Relaxed structures from a DFT study of CH3OH adsorbed on Mo(110)

They can include metastable forms and reference structures, such as a clean host or a free molecule. Learned potentials proposed many of the starting structures, and made any amorphous part.

A slab (CH4Mo64O), relaxed in rev-vdW-DF2 with the first 32 atoms held:
70
Lattice="10.9074 0 0 -3.6358 10.2836 0 0 0 25" pbc="T T F"
Mo 0 0 6
Mo 2.727 0 6
Mo 5.454 0 6
Mo 8.181 0 6
Mo -0.909 2.571 6
Mo 1.818 2.571 6
Mo 4.545 2.571 6
Mo 7.272 2.571 6
Mo -1.818 5.142 6
Mo 0.909 5.142 6
Mo 3.636 5.142 6
Mo 6.363 5.142 6
Mo -2.727 7.713 6
Mo 0 7.713 6
Mo 2.727 7.713 6
Mo 5.454 7.713 6
Mo 0.909 1.285 8.226
Mo 3.636 1.285 8.226
Mo 6.363 1.285 8.226
Mo 9.089 1.285 8.226
Mo 0 3.856 8.226
Mo 2.727 3.856 8.226
Mo 5.454 3.856 8.226
Mo 8.181 3.856 8.226
Mo -0.909 6.427 8.226
Mo 1.818 6.427 8.226
Mo 4.545 6.427 8.226
Mo 7.272 6.427 8.226
Mo -1.818 8.998 8.226
Mo 0.909 8.998 8.226
Mo 3.636 8.998 8.226
Mo 6.363 8.998 8.226
Mo 10.903 0.004 10.45
Mo 2.728 0.002 10.462
Mo -0.906 2.567 10.451
Mo 1.816 2.574 10.461
Mo 4.546 2.572 10.464
Mo 7.268 2.565 10.457
Mo 0.901 5.147 10.463
Mo 3.634 5.143 10.466
Mo 6.358 5.141 10.465
Mo -1.819 5.15 10.472
Mo 0.008 7.715 10.457
Mo 2.728 7.71 10.464
Mo 5.46 7.706 10.462
Mo 8.182 7.704 10.474
Mo 1.816 10.281 10.463
Mo 4.545 10.28 10.46
Mo 8.164 3.795 12.548
Mo 0.896 1.306 12.602
Mo 3.644 1.29 12.603
Mo 6.352 1.28 12.601
Mo 9.099 1.263 12.607
Mo -0.017 3.841 12.614
Mo 2.728 3.858 12.596
Mo 5.446 3.855 12.614
Mo -0.881 6.388 12.647
Mo 1.781 6.434 12.604
Mo 4.581 6.42 12.605
Mo -1.804 9.046 12.553
Mo 0.922 8.999 12.608
Mo 3.632 8.995 12.596
Mo 6.372 9.01 12.606
Mo 7.24 6.477 12.657
O 8.656 6.328 14.581
H 8.777 5.377 14.827
H -2.389 8.212 15.402
C -2.256 7.187 15.771
H -1.295 7.081 16.289
H 7.807 6.901 16.411

A slab (CH4Mo64O), relaxed in rev-vdW-DF2 with the first 32 atoms held:
70
Lattice="10.9074 0 0 -3.6358 10.2836 0 0 0 25" pbc="T T F"
Mo 0 0 6
Mo 2.727 0 6
Mo 5.454 0 6
Mo 8.181 0 6
Mo -0.909 2.571 6
Mo 1.818 2.571 6
Mo 4.545 2.571 6
Mo 7.272 2.571 6
Mo -1.818 5.142 6
Mo 0.909 5.142 6
Mo 3.636 5.142 6
Mo 6.363 5.142 6
Mo -2.727 7.713 6
Mo 0 7.713 6
Mo 2.727 7.713 6
Mo 5.454 7.713 6
Mo 0.909 1.285 8.226
Mo 3.636 1.285 8.226
Mo 6.363 1.285 8.226
Mo 9.089 1.285 8.226
Mo 0 3.856 8.226
Mo 2.727 3.856 8.226
Mo 5.454 3.856 8.226
Mo 8.181 3.856 8.226
Mo -0.909 6.427 8.226
Mo 1.818 6.427 8.226
Mo 4.545 6.427 8.226
Mo 7.272 6.427 8.226
Mo -1.818 8.998 8.226
Mo 0.909 8.998 8.226
Mo 3.636 8.998 8.226
Mo 6.363 8.998 8.226
Mo 0.001 0.003 10.461
Mo 2.726 0 10.461
Mo 5.455 -0.001 10.462
Mo 8.181 -0.001 10.46
Mo -0.908 2.573 10.461
Mo 1.818 2.572 10.461
Mo 4.547 2.574 10.464
Mo 7.273 2.569 10.463
Mo 0.908 5.142 10.46
Mo 3.633 5.141 10.46
Mo 6.363 5.141 10.457
Mo 9.076 5.152 10.469
Mo 0.002 7.713 10.464
Mo 2.729 7.714 10.46
Mo 5.468 7.702 10.468
Mo 8.18 7.71 10.463
Mo 0.906 1.29 12.605
Mo 3.635 1.285 12.601
Mo 6.367 1.278 12.602
Mo 9.091 1.286 12.602
Mo 5.443 3.839 12.592
Mo 0.003 3.854 12.599
Mo 2.721 3.858 12.601
Mo 8.168 3.85 12.582
Mo -0.897 6.441 12.584
Mo 1.82 6.428 12.601
Mo 4.539 6.418 12.576
Mo -1.807 9.02 12.595
Mo 0.914 8.998 12.603
Mo 3.636 9 12.604
Mo 6.372 9.019 12.577
Mo 7.275 6.42 12.709
O 7.365 6.555 14.958
H 7.652 7.479 15.118
H 6.144 5.104 15.731
H 5.414 6.745 15.727
C 6.335 6.169 15.904
H 6.708 6.329 16.925

A slab (CH4Mo64O), relaxed in rev-vdW-DF2 with the first 32 atoms held:
70
Lattice="10.9074 0 0 -3.6358 10.2836 0 0 0 25" pbc="T T F"
Mo 0 0 6
Mo 2.727 0 6
Mo 5.454 0 6
Mo 8.181 0 6
Mo -0.909 2.571 6
Mo 1.818 2.571 6
Mo 4.545 2.571 6
Mo 7.272 2.571 6
Mo -1.818 5.142 6
Mo 0.909 5.142 6
Mo 3.636 5.142 6
Mo 6.363 5.142 6
Mo -2.727 7.713 6
Mo 0 7.713 6
Mo 2.727 7.713 6
Mo 5.454 7.713 6
Mo 0.909 1.285 8.226
Mo 3.636 1.285 8.226
Mo 6.363 1.285 8.226
Mo 9.089 1.285 8.226
Mo 0 3.856 8.226
Mo 2.727 3.856 8.226
Mo 5.454 3.856 8.226
Mo 8.181 3.856 8.226
Mo -0.909 6.427 8.226
Mo 1.818 6.427 8.226
Mo 4.545 6.427 8.226
Mo 7.272 6.427 8.226
Mo -1.818 8.998 8.226
Mo 0.909 8.998 8.226
Mo 3.636 8.998 8.226
Mo 6.363 8.998 8.226
Mo 0.001 0.002 10.46
Mo 2.726 0.001 10.462
Mo 5.456 0.003 10.464
Mo 1.817 2.571 10.46
Mo 4.543 2.571 10.463
Mo 7.27 2.571 10.457
Mo 9.984 2.58 10.468
Mo 0.912 5.144 10.462
Mo 3.638 5.143 10.461
Mo 6.376 5.132 10.469
Mo 9.088 5.14 10.463
Mo -2.727 7.714 10.464
Mo 0 7.712 10.461
Mo 2.728 7.713 10.461
Mo 5.455 7.712 10.46
Mo 4.545 10.28 10.46
Mo 0.911 1.286 12.604
Mo 3.628 1.287 12.602
Mo 6.35 1.269 12.592
Mo 9.083 1.276 12.575
Mo 5.454 3.842 12.582
Mo 0.018 3.872 12.576
Mo 2.727 3.858 12.602
Mo -0.892 6.445 12.595
Mo 1.824 6.426 12.605
Mo 4.542 6.43 12.599
Mo 7.282 6.442 12.584
Mo -1.82 9.003 12.602
Mo 0.909 8.997 12.601
Mo 3.639 8.993 12.602
Mo 6.363 9 12.601
Mo 8.171 3.858 12.71
O 8.286 3.972 14.958
H 9.045 4.573 15.115
H 9.189 2.222 15.707
H 7.394 2.292 15.72
C 8.313 2.863 15.893
H 8.328 3.259 16.918

A slab (CH4Mo64O), relaxed in rev-vdW-DF2 with the first 32 atoms held:
70
Lattice="10.9074 0 0 -3.6358 10.2836 0 0 0 25" pbc="T T F"
Mo 0 0 6
Mo 2.727 0 6
Mo 5.454 0 6
Mo 8.181 0 6
Mo -0.909 2.571 6
Mo 1.818 2.571 6
Mo 4.545 2.571 6
Mo 7.272 2.571 6
Mo -1.818 5.142 6
Mo 0.909 5.142 6
Mo 3.636 5.142 6
Mo 6.363 5.142 6
Mo -2.727 7.713 6
Mo 0 7.713 6
Mo 2.727 7.713 6
Mo 5.454 7.713 6
Mo 0.909 1.285 8.226
Mo 3.636 1.285 8.226
Mo 6.363 1.285 8.226
Mo 9.089 1.285 8.226
Mo 0 3.856 8.226
Mo 2.727 3.856 8.226
Mo 5.454 3.856 8.226
Mo 8.181 3.856 8.226
Mo -0.909 6.427 8.226
Mo 1.818 6.427 8.226
Mo 4.545 6.427 8.226
Mo 7.272 6.427 8.226
Mo -1.818 8.998 8.226
Mo 0.909 8.998 8.226
Mo 3.636 8.998 8.226
Mo 6.363 8.998 8.226
Mo 2.732 0.001 10.465
Mo 1.822 2.577 10.457
Mo 4.544 2.57 10.464
Mo 7.273 2.567 10.461
Mo 9.995 2.575 10.451
Mo -1.813 5.138 10.45
Mo 0.908 5.146 10.46
Mo 3.638 5.145 10.463
Mo 6.362 5.14 10.462
Mo -2.728 7.721 10.474
Mo -0.006 7.72 10.462
Mo 2.726 7.716 10.464
Mo 5.445 7.711 10.457
Mo 1.819 10.282 10.466
Mo 4.552 10.278 10.463
Mo 7.272 10.275 10.472
Mo 0.926 1.347 12.548
Mo 3.644 1.287 12.614
Mo 6.362 1.284 12.596
Mo 9.106 1.301 12.614
Mo 8.194 3.836 12.602
Mo -0.01 3.879 12.607
Mo 2.737 3.862 12.601
Mo 5.446 3.852 12.603
Mo -0.918 6.416 12.606
Mo 1.822 6.431 12.596
Mo 4.532 6.427 12.608
Mo 7.258 6.38 12.553
Mo 0.873 9.006 12.605
Mo 3.673 8.991 12.604
Mo 6.335 9.037 12.647
Mo -1.786 8.949 12.657
O -3.2 9.101 14.58
H -3.322 10.052 14.825
H 7.844 7.219 15.405
C 7.713 8.244 15.773
H 6.753 8.352 16.291
H -2.349 8.532 16.41

A slab (CH4Mo64O), relaxed in rev-vdW-DF2 with the first 32 atoms held:
70
Lattice="10.9074 0 0 -3.6358 10.2836 0 0 0 25" pbc="T T F"
Mo 0 0 6
Mo 2.727 0 6
Mo 5.454 0 6
Mo 8.181 0 6
Mo -0.909 2.571 6
Mo 1.818 2.571 6
Mo 4.545 2.571 6
Mo 7.272 2.571 6
Mo -1.818 5.142 6
Mo 0.909 5.142 6
Mo 3.636 5.142 6
Mo 6.363 5.142 6
Mo -2.727 7.713 6
Mo 0 7.713 6
Mo 2.727 7.713 6
Mo 5.454 7.713 6
Mo 0.909 1.285 8.226
Mo 3.636 1.285 8.226
Mo 6.363 1.285 8.226
Mo 9.089 1.285 8.226
Mo 0 3.856 8.226
Mo 2.727 3.856 8.226
Mo 5.454 3.856 8.226
Mo 8.181 3.856 8.226
Mo -0.909 6.427 8.226
Mo 1.818 6.427 8.226
Mo 4.545 6.427 8.226
Mo 7.272 6.427 8.226
Mo -1.818 8.998 8.226
Mo 0.909 8.998 8.226
Mo 3.636 8.998 8.226
Mo 6.363 8.998 8.226
Mo 2.727 0.002 10.461
Mo 5.454 0.001 10.461
Mo 8.182 0.003 10.464
Mo -0.909 2.57 10.457
Mo 1.805 2.581 10.469
Mo 4.543 2.571 10.46
Mo 7.268 2.57 10.46
Mo -1.804 5.131 10.468
Mo 0.908 5.139 10.463
Mo 3.637 5.142 10.464
Mo 6.364 5.143 10.46
Mo -2.727 7.712 10.46
Mo 0.001 7.716 10.461
Mo 2.726 7.713 10.461
Mo 5.455 7.712 10.462
Mo -3.635 10.282 10.463
Mo 0.896 1.28 12.582
Mo 3.639 1.284 12.599
Mo 6.357 1.287 12.601
Mo 9.078 1.268 12.592
Mo 8.174 3.847 12.575
Mo 2.738 3.87 12.584
Mo 5.456 3.857 12.601
Mo -0.9 6.449 12.576
Mo 1.829 6.449 12.595
Mo 4.55 6.427 12.603
Mo 7.272 6.429 12.604
Mo -1.816 8.998 12.602
Mo 0.906 9.003 12.605
Mo 3.635 8.998 12.601
Mo 6.367 8.991 12.602
Mo 0.004 3.849 12.71
O 0.082 3.989 14.959
H 0.373 4.913 15.117
H 9.752 2.551 15.732
H 9.033 4.197 15.709
C -0.958 3.616 15.899
H -0.594 3.781 16.922
